Relaxed structures from a DFT study of CCCC adsorbed on Si-terminated MnP-type RhSi(011) (axes b < a < c)

They can include metastable forms and reference structures, such as a clean host or a free molecule. Learned potentials proposed many of the starting structures, and made any amorphous part.

A slab (C4Rh48Si48), relaxed in rev-vdW-DF2 with the first 48 atoms held:
100
Lattice="13.2151 0 0 -5.5688 11.9845 0 0 0 22.5" pbc="T T F"
Si 12.645 1.027 6
Si 5.431 1.414 6
Si 7.949 4.023 6
Si 0.735 4.41 6
Si 3.253 7.019 6
Si 9.255 7.406 6
Si -1.443 10.016 6
Si 4.559 10.403 6
Rh 10.353 0.718 6.726
Rh 1.421 2.201 6.726
Rh 5.657 3.714 6.726
Rh 9.94 5.197 6.726
Rh 0.961 6.71 6.726
Rh 5.244 8.194 6.726
Rh -3.735 9.707 6.726
Rh 0.548 11.19 6.726
Rh 3.475 0.243 6.992
Rh 7.711 1.756 6.992
Rh -1.221 3.239 6.992
Rh 3.015 4.752 6.992
Rh 7.298 6.235 6.992
Rh -1.681 7.748 6.992
Rh 2.602 9.231 6.992
Rh 6.838 10.744 6.992
Si 3.701 2.543 7.718
Si 9.702 2.93 7.718
Si -0.995 5.539 7.718
Si 5.006 5.926 7.718
Si 7.524 8.535 7.718
Si 0.31 8.922 7.718
Si 2.828 11.531 7.718
Si -4.386 11.918 7.718
Si 0.161 2.173 8.795
Si 6.162 2.559 8.795
Si 8.68 5.169 8.795
Si 1.466 5.556 8.795
Si 3.984 8.165 8.795
Si -3.23 8.552 8.795
Si -0.712 11.161 8.795
Si 5.289 11.548 8.795
Rh 6.848 0.35 9.521
Rh 11.084 1.863 9.521
Rh 2.152 3.346 9.521
Rh 6.388 4.859 9.521
Rh -2.544 6.343 9.521
Rh 1.692 7.856 9.521
Rh 5.975 9.339 9.521
Rh -3.004 10.852 9.521
Rh 4.219 1.393 9.732
Rh 8.44 2.93 9.718
Rh -0.477 4.386 9.733
Rh 3.747 5.922 9.733
Rh 8.047 7.379 9.729
Rh -0.95 8.913 9.733
Rh 7.564 11.913 9.696
Rh 3.37 10.398 9.758
Si 8.261 9.69 10.449
Si 9.129 0.735 10.475
Si 1.917 1.079 10.484
Si 4.431 3.704 10.476
Si 10.447 4.067 10.506
Si -0.273 6.696 10.479
Si 5.765 7.067 10.498
Si 1.062 10.07 10.487
Si 11.666 0.822 11.649
Si 5.604 0.458 11.664
Si 0.899 3.451 11.67
Si 7.011 3.792 11.668
Si 9.423 6.42 11.679
Si 2.302 6.784 11.665
Si 4.774 9.393 11.681
Si -2.4 9.768 11.674
Rh 6.85 10.583 12.132
Rh 7.705 1.565 12.213
Rh 3.01 4.566 12.248
Rh 3.297 0.154 12.25
Rh -1.39 3.159 12.278
Rh 7.117 6.157 12.287
Rh -1.695 7.555 12.25
Rh 2.426 9.144 12.269
Rh 4.123 11.563 12.444
Rh 0.704 1.157 12.504
Rh 5.009 2.635 12.491
Rh 9.226 4.129 12.526
Rh 0.312 5.634 12.498
Rh 4.525 7.146 12.477
Rh 8.809 8.602 12.453
Rh -0.17 10.153 12.492
Si 2.701 2.332 13.033
Si 0.534 7.939 13.041
Si -4.185 10.905 13.048
Si 5.238 4.941 13.064
Si -1.993 5.318 13.069
Si 1.829 11.343 13.053
Si 9.92 1.926 13.265
Si 6.548 8.307 13.3
C 10.244 0.645 14.535
C 6.091 9.164 14.849
C 5.03 11.494 14.953
C 5.539 10.263 15.094

A slab (C4Rh48Si48), relaxed in rev-vdW-DF2 with the first 48 atoms held:
100
Lattice="13.2151 0 0 -5.5688 11.9845 0 0 0 22.5" pbc="T T F"
Si 12.645 1.027 6
Si 5.431 1.414 6
Si 7.949 4.023 6
Si 0.735 4.41 6
Si 3.253 7.019 6
Si 9.255 7.406 6
Si -1.443 10.016 6
Si 4.559 10.403 6
Rh 10.353 0.718 6.726
Rh 1.421 2.201 6.726
Rh 5.657 3.714 6.726
Rh 9.94 5.197 6.726
Rh 0.961 6.71 6.726
Rh 5.244 8.194 6.726
Rh -3.735 9.707 6.726
Rh 0.548 11.19 6.726
Rh 3.475 0.243 6.992
Rh 7.711 1.756 6.992
Rh -1.221 3.239 6.992
Rh 3.015 4.752 6.992
Rh 7.298 6.235 6.992
Rh -1.681 7.748 6.992
Rh 2.602 9.231 6.992
Rh 6.838 10.744 6.992
Si 3.701 2.543 7.718
Si 9.702 2.93 7.718
Si -0.995 5.539 7.718
Si 5.006 5.926 7.718
Si 7.524 8.535 7.718
Si 0.31 8.922 7.718
Si 2.828 11.531 7.718
Si -4.386 11.918 7.718
Si 0.161 2.173 8.795
Si 6.162 2.559 8.795
Si 8.68 5.169 8.795
Si 1.466 5.556 8.795
Si 3.984 8.165 8.795
Si -3.23 8.552 8.795
Si -0.712 11.161 8.795
Si 5.289 11.548 8.795
Rh 6.848 0.35 9.521
Rh 11.084 1.863 9.521
Rh 2.152 3.346 9.521
Rh 6.388 4.859 9.521
Rh -2.544 6.343 9.521
Rh 1.692 7.856 9.521
Rh 5.975 9.339 9.521
Rh -3.004 10.852 9.521
Rh 4.229 1.393 9.696
Rh 8.438 2.914 9.733
Rh -0.472 4.392 9.733
Rh 3.745 5.911 9.732
Rh 8.051 7.392 9.732
Rh 3.36 10.386 9.719
Rh 7.56 11.905 9.729
Rh -0.946 8.937 9.759
Si 9.115 0.702 10.507
Si 1.92 1.088 10.45
Si 4.43 3.692 10.484
Si 10.447 4.072 10.479
Si -0.271 6.704 10.488
Si 5.752 7.077 10.476
Si 8.239 9.705 10.498
Si 1.079 10.087 10.475
Si 5.658 0.439 11.648
Si 11.679 0.764 11.679
Si 0.914 3.437 11.674
Si 7.01 3.768 11.67
Si 9.441 6.444 11.665
Si 2.313 6.773 11.664
Si 4.743 9.454 11.668
Si -2.45 9.785 11.681
Rh 3.325 0.186 12.133
Rh 7.132 6.152 12.248
Rh 2.431 9.145 12.213
Rh 7.71 1.568 12.279
Rh -1.39 3.144 12.25
Rh 3.009 4.553 12.251
Rh -1.686 7.552 12.27
Rh 6.844 10.547 12.287
Rh -0.208 10.11 12.443
Rh 0.702 1.127 12.455
Rh 5.012 2.624 12.504
Rh 9.237 4.155 12.497
Rh 0.323 5.622 12.492
Rh 4.537 7.151 12.491
Rh 8.832 8.612 12.477
Rh 4.116 11.604 12.526
Si 2.697 2.298 13.049
Si 5.236 4.931 13.033
Si -1.982 5.328 13.042
Si 9.922 1.931 13.069
Si 0.56 7.937 13.053
Si 6.533 8.33 13.063
Si -4.182 10.937 13.301
Si 1.827 11.306 13.265
C 0.529 11.058 14.534
C -3.211 10.878 14.849
C -0.651 10.899 14.951
C -1.982 10.84 15.091

A slab (C4Rh48Si48), relaxed in rev-vdW-DF2 with the first 48 atoms held:
100
Lattice="13.2151 0 0 -5.5688 11.9845 0 0 0 22.5" pbc="T T F"
Si 12.645 1.027 6
Si 5.431 1.414 6
Si 7.949 4.023 6
Si 0.735 4.41 6
Si 3.253 7.019 6
Si 9.255 7.406 6
Si -1.443 10.016 6
Si 4.559 10.403 6
Rh 10.353 0.718 6.726
Rh 1.421 2.201 6.726
Rh 5.657 3.714 6.726
Rh 9.94 5.197 6.726
Rh 0.961 6.71 6.726
Rh 5.244 8.194 6.726
Rh -3.735 9.707 6.726
Rh 0.548 11.19 6.726
Rh 3.475 0.243 6.992
Rh 7.711 1.756 6.992
Rh -1.221 3.239 6.992
Rh 3.015 4.752 6.992
Rh 7.298 6.235 6.992
Rh -1.681 7.748 6.992
Rh 2.602 9.231 6.992
Rh 6.838 10.744 6.992
Si 3.701 2.543 7.718
Si 9.702 2.93 7.718
Si -0.995 5.539 7.718
Si 5.006 5.926 7.718
Si 7.524 8.535 7.718
Si 0.31 8.922 7.718
Si 2.828 11.531 7.718
Si -4.386 11.918 7.718
Si 0.161 2.173 8.795
Si 6.162 2.559 8.795
Si 8.68 5.169 8.795
Si 1.466 5.556 8.795
Si 3.984 8.165 8.795
Si -3.23 8.552 8.795
Si -0.712 11.161 8.795
Si 5.289 11.548 8.795
Rh 6.848 0.35 9.521
Rh 11.084 1.863 9.521
Rh 2.152 3.346 9.521
Rh 6.388 4.859 9.521
Rh -2.544 6.343 9.521
Rh 1.692 7.856 9.521
Rh 5.975 9.339 9.521
Rh -3.004 10.852 9.521
Rh 4.224 1.396 9.733
Rh 8.441 2.914 9.732
Rh -0.468 4.396 9.733
Rh 8.056 7.39 9.719
Rh -0.959 8.909 9.729
Rh 3.356 10.382 9.696
Rh 7.565 11.902 9.733
Rh 3.75 5.941 9.759
Si 1.047 10.077 10.45
Si 9.126 0.695 10.485
Si 1.928 1.076 10.479
Si 4.425 3.708 10.488
Si 10.448 4.081 10.476
Si -0.28 6.709 10.498
Si 5.775 7.091 10.475
Si 8.242 9.69 10.507
Si 4.785 9.428 11.648
Si 5.61 0.441 11.674
Si 11.706 0.771 11.67
Si 0.922 3.448 11.665
Si 7.009 3.777 11.664
Si 9.439 6.458 11.668
Si 2.246 6.789 11.681
Si -2.409 9.752 11.679
Rh 2.451 9.174 12.132
Rh -1.388 3.155 12.248
Rh 7.127 6.149 12.213
Rh 3.306 0.148 12.25
Rh 7.705 1.557 12.25
Rh 3.01 4.555 12.27
Rh -1.676 7.551 12.287
Rh 6.837 10.556 12.279
Rh 4.488 7.113 12.444
Rh 0.718 1.159 12.497
Rh 5.019 2.626 12.492
Rh 9.233 4.155 12.491
Rh 0.313 5.616 12.477
Rh 8.812 8.608 12.526
Rh -0.171 10.115 12.454
Rh 4.139 11.612 12.505
Si 9.932 1.934 13.033
Si 2.714 2.332 13.042
Si 1.825 11.286 13.048
Si 5.256 4.94 13.053
Si -1.986 5.333 13.063
Si -4.166 10.92 13.069
Si 0.514 7.94 13.3
Si 6.522 8.309 13.265
C 5.224 8.062 14.534
C 1.484 7.884 14.849
C 4.044 7.903 14.951
C 2.713 7.845 15.092

A slab (C4Rh48Si48), relaxed in rev-vdW-DF2 with the first 48 atoms held:
100
Lattice="13.2151 0 0 -5.5688 11.9845 0 0 0 22.5" pbc="T T F"
Si 12.645 1.027 6
Si 5.431 1.414 6
Si 7.949 4.023 6
Si 0.735 4.41 6
Si 3.253 7.019 6
Si 9.255 7.406 6
Si -1.443 10.016 6
Si 4.559 10.403 6
Rh 10.353 0.718 6.726
Rh 1.421 2.201 6.726
Rh 5.657 3.714 6.726
Rh 9.94 5.197 6.726
Rh 0.961 6.71 6.726
Rh 5.244 8.194 6.726
Rh -3.735 9.707 6.726
Rh 0.548 11.19 6.726
Rh 3.475 0.243 6.992
Rh 7.711 1.756 6.992
Rh -1.221 3.239 6.992
Rh 3.015 4.752 6.992
Rh 7.298 6.235 6.992
Rh -1.681 7.748 6.992
Rh 2.602 9.231 6.992
Rh 6.838 10.744 6.992
Si 3.701 2.543 7.718
Si 9.702 2.93 7.718
Si -0.995 5.539 7.718
Si 5.006 5.926 7.718
Si 7.524 8.535 7.718
Si 0.31 8.922 7.718
Si 2.828 11.531 7.718
Si -4.386 11.918 7.718
Si 0.161 2.173 8.795
Si 6.162 2.559 8.795
Si 8.68 5.169 8.795
Si 1.466 5.556 8.795
Si 3.984 8.165 8.795
Si -3.23 8.552 8.795
Si -0.712 11.161 8.795
Si 5.289 11.548 8.795
Rh 6.848 0.35 9.521
Rh 11.084 1.863 9.521
Rh 2.152 3.346 9.521
Rh 6.388 4.859 9.521
Rh -2.544 6.343 9.521
Rh 1.692 7.856 9.521
Rh 5.975 9.339 9.521
Rh -3.004 10.852 9.521
Rh 4.225 1.395 9.731
Rh 8.43 2.922 9.712
Rh -0.471 4.391 9.723
Rh 3.74 5.918 9.724
Rh 8.049 7.386 9.719
Rh -0.951 8.912 9.731
Rh 3.353 10.384 9.734
Rh 7.567 11.909 9.732
Si 9.141 0.711 10.481
Si 1.924 1.086 10.484
Si 4.422 3.72 10.481
Si 10.443 4.072 10.469
Si -0.267 6.696 10.479
Si 5.746 7.075 10.477
Si 8.248 9.697 10.482
Si 1.056 10.072 10.486
Si 5.612 0.443 11.656
Si 11.676 0.809 11.702
Si 0.92 3.464 11.669
Si 6.95 3.813 11.662
Si 9.437 6.455 11.656
Si 2.317 6.777 11.669
Si 4.743 9.446 11.679
Si -2.38 9.779 11.669
Rh 7.706 1.568 12.174
Rh -1.395 3.157 12.224
Rh 7.14 6.172 12.201
Rh 3.304 0.165 12.257
Rh 3.026 4.566 12.266
Rh -1.687 7.561 12.254
Rh 2.441 9.159 12.257
Rh 6.829 10.566 12.26
Rh 5.01 2.615 12.437
Rh 0.71 1.175 12.502
Rh 9.213 4.154 12.453
Rh 0.316 5.639 12.502
Rh 4.539 7.133 12.492
Rh 8.834 8.633 12.499
Rh -0.153 10.16 12.512
Rh 4.149 11.645 12.507
Si 0.542 7.942 13.04
Si -4.159 10.94 13.037
Si 2.719 2.352 13.062
Si -1.993 5.306 13.052
Si 6.528 8.313 13.065
Si 1.852 11.354 13.064
Si 9.929 1.965 13.268
Si 5.219 4.94 13.298
C 9.157 2.608 14.81
C 5.98 4.472 14.9
C 8.18 3.241 15.27
C 7.017 3.91 15.308
